Relaxed structures: Pm-3m TmTl(110) on Pnma GeS(001)

2 cells of TmTl(110) on 1 of GeS(001), with [001] along [010]; the film is strained by +0.3% and −2.8% in the plane and +1.9% along its normal. The learned potential PET-MAD placed the film on the substrate, for up to three pairs of terminations. DFT then relaxed up to 6 Å on each side of the interface, with the rest of the substrate held and the rest of the film rigid, and the same atoms of each slab alone.

The interface (20 Ge, 20 S, 10 Tl and 10 Tm atoms), relaxed in r2SCAN+rVV10:
60
Lattice="3.6021 0 0 0 10.5188 0 0 0 50.4" pbc="T T F"
Ge 2.708 0.469 7.675
S 0.908 1.477 8.945
S 2.705 8.924 8.959
Ge 0.899 3.919 9.434
Ge 0.903 9.251 10.554
S 2.7 3.632 11.012
S 0.902 6.888 11.137
Ge 2.708 1.262 11.741
Ge 2.705 6.58 12.729
S 0.909 1.608 13.328
S 2.702 8.924 13.437
Ge 0.9 3.96 13.985
Ge 0.9 9.219 15.032
S 2.702 3.664 15.581
S 0.9 6.854 15.641
Ge 2.702 1.299 16.19
Ge 2.702 6.559 17.236
S 0.9 1.595 17.785
S 2.702 8.924 17.846
Ge 0.9 3.96 18.395
Ge 0.9 9.219 19.441
S 2.702 3.664 19.99
S 0.9 6.854 20.051
Ge 2.702 1.299 20.599
Ge 2.702 6.559 21.646
S 0.9 1.595 22.195
S 2.702 8.924 22.255
Ge 0.9 3.96 22.804
Ge 0.9 9.219 23.85
S 2.701 3.676 24.4
S 0.895 6.87 24.493
Ge 2.706 1.331 24.912
Ge 2.692 6.405 26.054
S 0.907 1.461 26.475
S 2.68 8.675 27.042
Ge 0.96 2.599 28.55
Ge 0.873 8.613 28.632
S 0.89 6.184 28.874
Ge 2.725 4.481 29.132
S 2.66 0.817 29.379
Tm 0.857 10.425 31.041
Tm 0.887 5.373 31.419
Tl 2.664 7.969 31.671
Tl 2.671 2.694 31.773
Tl 2.665 10.389 33.979
Tm 0.869 2.447 34.229
Tl 2.669 5.123 34.212
Tm 0.863 7.806 34.241
Tl 2.67 2.572 36.841
Tm 0.869 5.202 36.841
Tl 2.67 7.832 36.841
Tm 0.869 10.461 36.841
Tm 0.866 2.58 39.57
Tl 2.667 5.213 39.581
Tm 0.866 7.84 39.57
Tl 2.667 10.473 39.581
Tm 0.863 5.213 42.322
Tm 0.863 10.472 42.322
Tl 2.663 2.581 42.453
Tl 2.663 7.84 42.453

The strained slab of Pm-3m TmTl(110) alone (10 Tl and 10 Tm atoms), relaxed in r2SCAN+rVV10:
20
Lattice="3.6021 0 0 0 10.5188 0 0 0 25.6" pbc="T T F"
Tl 2.674 2.986 7.3
Tl 2.674 8.246 7.297
Tm 0.873 0.298 7.448
Tm 0.873 5.559 7.447
Tm 0.873 2.611 10.13
Tl 2.674 5.241 10.09
Tm 0.873 7.871 10.129
Tl 2.674 10.5 10.091
Tl 2.675 2.447 12.781
Tm 0.874 5.077 12.781
Tl 2.675 7.707 12.781
Tm 0.874 10.336 12.781
Tm 0.872 2.455 15.51
Tl 2.673 5.088 15.521
Tm 0.872 7.715 15.51
Tl 2.673 10.348 15.521
Tm 0.868 5.088 18.263
Tm 0.868 10.347 18.263
Tl 2.668 2.456 18.393
Tl 2.668 7.716 18.393
